Relaxed structures: Fm-3m Ag(110) on P21/m Nb2Se3(10-1)

6 cells of Ag(110) on 2 of Nb2Se3(10-1), with [1-1-1] along [010]; the film is strained by −0.4% and −2.3% in the plane and +1.5% along its normal. The learned potential PET-MAD placed the film on the substrate, for up to three pairs of terminations. DFT then relaxed up to 6 Å on each side of the interface, with the rest of the substrate held and the rest of the film rigid, and the same atoms of each slab alone.

The interface (Ag48Nb16Se24), relaxed in r2SCAN+rVV10:
88
Lattice="6.9056 0 0 0 9.9641 0 0 0 35.84" pbc="T T F"
Se 2.59 6.445 7.029
Se 6.043 6.445 7.029
Se 0.869 9.724 7.166
Se 4.322 9.724 7.166
Se 0.869 3.458 7.527
Se 4.322 3.458 7.527
Nb 2.596 1.621 7.996
Nb 6.049 1.621 7.996
Nb 2.592 8.319 8.74
Nb 6.045 8.319 8.74
Nb 0.862 5.904 8.871
Nb 4.315 5.904 8.871
Nb 0.866 2.658 10.041
Nb 4.319 2.658 10.041
Se 2.592 0.767 10.333
Se 6.045 0.767 10.333
Se 0.866 7.795 10.54
Se 4.319 7.795 10.54
Se 2.595 4.665 10.687
Se 6.047 4.665 10.687
Se 0.858 2.51 13.037
Se 4.316 2.537 12.957
Se 2.601 9.356 13.071
Se 6.055 9.344 13.151
Se 0.876 6.381 13.389
Se 4.315 6.395 13.382
Nb 2.598 4.506 13.693
Nb 6.046 4.512 13.69
Nb 2.752 1.273 14.753
Nb 5.865 1.328 14.759
Nb 0.96 8.7 14.89
Nb 4.266 8.729 14.902
Nb 0.894 5.492 15.785
Nb 4.308 5.514 15.762
Se 2.621 3.633 16.179
Se 6.024 3.656 16.197
Se 0.851 0.694 16.494
Se 2.587 7.438 16.53
Se 6.063 7.434 16.497
Se 4.33 0.592 16.684
Ag 0.089 4.196 18.71
Ag 2.375 5.783 18.701
Ag 2.355 0.872 18.816
Ag 4.666 2.549 18.756
Ag 4.673 7.455 18.813
Ag 0.069 9.149 18.758
Ag 4.668 0.023 20.173
Ag 0.051 1.695 20.178
Ag 2.353 3.364 20.173
Ag 4.671 4.988 20.161
Ag 0.104 6.642 20.163
Ag 2.383 8.319 20.19
Ag 2.365 0.864 21.65
Ag 4.666 2.514 21.635
Ag 0.065 4.175 21.635
Ag 2.38 5.832 21.647
Ag 4.682 7.479 21.639
Ag 0.069 9.142 21.619
Ag 4.676 0.02 23.099
Ag 0.063 1.679 23.096
Ag 2.37 3.346 23.108
Ag 4.676 4.998 23.097
Ag 0.066 6.657 23.094
Ag 2.369 8.325 23.11
Ag 2.369 0.851 24.557
Ag 4.671 2.511 24.557
Ag 0.067 4.172 24.557
Ag 2.369 5.833 24.557
Ag 4.671 7.493 24.557
Ag 0.067 9.154 24.557
Ag 4.674 0.024 26.006
Ag 0.07 1.685 26.006
Ag 2.372 3.346 26.006
Ag 4.674 5.006 26.006
Ag 0.07 6.667 26.006
Ag 2.372 8.328 26.006
Ag 2.368 0.853 27.512
Ag 4.67 2.514 27.512
Ag 0.066 4.174 27.512
Ag 2.368 5.835 27.512
Ag 4.67 7.496 27.512
Ag 0.066 9.156 27.512
Ag 4.669 0.023 28.869
Ag 0.065 1.684 28.869
Ag 2.367 3.344 28.869
Ag 4.669 5.005 28.869
Ag 0.065 6.666 28.869
Ag 2.367 8.326 28.869

The strained slab of Fm-3m Ag(110) alone (Ag48), relaxed in r2SCAN+rVV10:
48
Lattice="6.9056 0 0 0 9.9641 0 0 0 24" pbc="T T F"
Ag 0.058 4.177 6.949
Ag 4.659 7.506 6.948
Ag 2.355 0.863 6.952
Ag 4.662 2.518 6.952
Ag 2.358 5.843 6.95
Ag 0.052 9.167 6.951
Ag 4.658 0.029 8.314
Ag 0.056 1.69 8.32
Ag 2.36 3.351 8.312
Ag 4.662 5.012 8.309
Ag 0.055 6.672 8.305
Ag 2.356 8.333 8.307
Ag 2.358 0.86 9.825
Ag 4.659 2.523 9.824
Ag 0.058 4.181 9.822
Ag 2.36 5.841 9.822
Ag 4.658 7.501 9.823
Ag 0.058 9.159 9.822
Ag 4.659 0.024 11.27
Ag 0.053 1.686 11.269
Ag 2.355 3.348 11.269
Ag 4.658 5.008 11.27
Ag 0.055 6.668 11.266
Ag 2.354 8.329 11.27
Ag 2.353 0.854 12.739
Ag 4.654 2.515 12.739
Ag 0.051 4.176 12.739
Ag 2.353 5.836 12.739
Ag 4.654 7.497 12.739
Ag 0.051 9.158 12.739
Ag 4.657 0.028 14.188
Ag 0.053 1.689 14.188
Ag 2.355 3.349 14.188
Ag 4.657 5.01 14.188
Ag 0.053 6.671 14.188
Ag 2.355 8.331 14.188
Ag 2.352 0.856 15.694
Ag 4.654 2.517 15.694
Ag 0.05 4.178 15.694
Ag 2.352 5.838 15.694
Ag 4.654 7.499 15.694
Ag 0.05 9.16 15.694
Ag 4.652 0.026 17.052
Ag 0.049 1.687 17.052
Ag 2.35 3.348 17.052
Ag 4.652 5.008 17.052
Ag 0.049 6.669 17.052
Ag 2.35 8.33 17.052
